Relaxed structures from a DFT study of a vacancy of Zr in free-standing monolayer 1T-ZrSe2

They can include metastable forms and reference structures, such as a clean host or a free molecule. Learned potentials proposed many of the starting structures, and made any amorphous part.

A slab (Se72Zr35, charge -2), relaxed in rev-vdW-DF2:
107
Lattice="22.6628 0 0 -11.3314 19.6266 0 0 0 19" pbc="T T F"
Se 20.581 1.101 7.533
Se 16.929 1.082 7.729
Se 18.817 4.453 7.684
Se 13.167 1.082 7.843
Se 15.082 4.394 7.809
Se 0.15 4.452 7.753
Se 3.757 17.392 7.845
Se 7.561 17.35 7.814
Se 9.379 1.073 7.941
Se 3.859 4.334 7.908
Se 11.311 4.361 7.885
Se 5.675 7.621 7.917
Se 9.436 7.629 7.925
Se -1.903 7.673 7.863
Se 1.93 7.657 7.894
Se 13.203 7.654 7.902
Se 16.995 7.67 7.89
Se -0.016 10.91 7.914
Se 3.788 10.914 7.912
Se 7.557 10.875 7.912
Se 11.347 10.913 7.948
Se 5.662 14.141 7.899
Se 9.455 14.119 7.922
Se 1.861 14.159 7.913
Se -0.041 17.428 7.919
Se 7.544 4.356 7.954
Se -3.792 10.948 7.954
Se 15.113 10.93 7.977
Se -1.925 14.18 7.975
Se 13.249 14.189 8.045
Se 11.416 17.297 8.002
Se -3.841 17.419 8.028
Se 5.518 1.024 8.119
Se -5.701 14.23 8.054
Se -7.577 17.583 8.192
Se 1.458 0.983 8.572
Zr 20.759 3.16 8.987
Zr 17.026 3.233 9.293
Zr 7.669 19.585 9.294
Zr 15.181 0.001 9.364
Zr 13.219 3.25 9.414
Zr -3.741 6.519 9.445
Zr -0.023 6.512 9.416
Zr 15.149 6.519 9.433
Zr 9.447 3.261 9.496
Zr 1.988 3.442 9.504
Zr 7.582 6.518 9.528
Zr 3.833 6.639 9.502
Zr 11.369 6.555 9.482
Zr -1.899 9.812 9.506
Zr 1.853 9.825 9.474
Zr 9.438 9.817 9.504
Zr 13.226 9.829 9.523
Zr 16.967 9.821 9.528
Zr 5.697 9.867 9.501
Zr -0.007 13.123 9.519
Zr 3.783 13.082 9.498
Zr 11.328 13.103 9.547
Zr 7.596 13.157 9.501
Zr 1.899 16.369 9.478
Zr 5.684 16.362 9.454
Zr 9.5 16.454 9.5
Zr 0.021 19.604 9.473
Zr 7.517 0.02 9.556
Zr 5.652 3.237 9.588
Zr -7.59 13.147 9.636
Zr -3.795 13.072 9.586
Zr -1.928 16.379 9.568
Zr -5.713 16.361 9.708
Zr 13.127 16.435 9.706
Zr -7.643 19.558 10.013
Se 0.121 1.752 10.428
Se 19.017 2.23 10.808
Se 15.174 2.178 10.946
Se -1.873 5.29 10.883
Se 11.378 2.19 11.047
Se 13.243 5.423 11.026
Se 17.006 5.383 10.973
Se 0 8.712 11.048
Se 9.271 18.535 10.999
Se 1.909 18.554 11.024
Se 5.663 18.569 10.956
Se 7.597 2.189 11.139
Se 9.457 5.441 11.087
Se 1.824 5.51 11.098
Se 5.667 5.499 11.109
Se -3.76 8.659 11.06
Se 3.762 8.727 11.087
Se 7.559 8.738 11.09
Se 11.332 8.692 11.088
Se 15.114 8.678 11.081
Se -1.879 11.976 11.116
Se 1.889 11.987 11.077
Se 5.639 11.983 11.09
Se 9.415 11.974 11.103
Se 7.5 15.248 11.079
Se 0.027 15.261 11.099
Se 3.778 15.283 11.054
Se -1.855 18.553 11.111
Se -5.647 11.944 11.158
Se 13.183 11.95 11.156
Se 11.245 15.224 11.187
Se -3.735 15.258 11.192
Se 3.781 2.355 11.251
Se -7.528 15.202 11.271
Se -5.552 18.523 11.316
Se -9.337 18.375 11.467
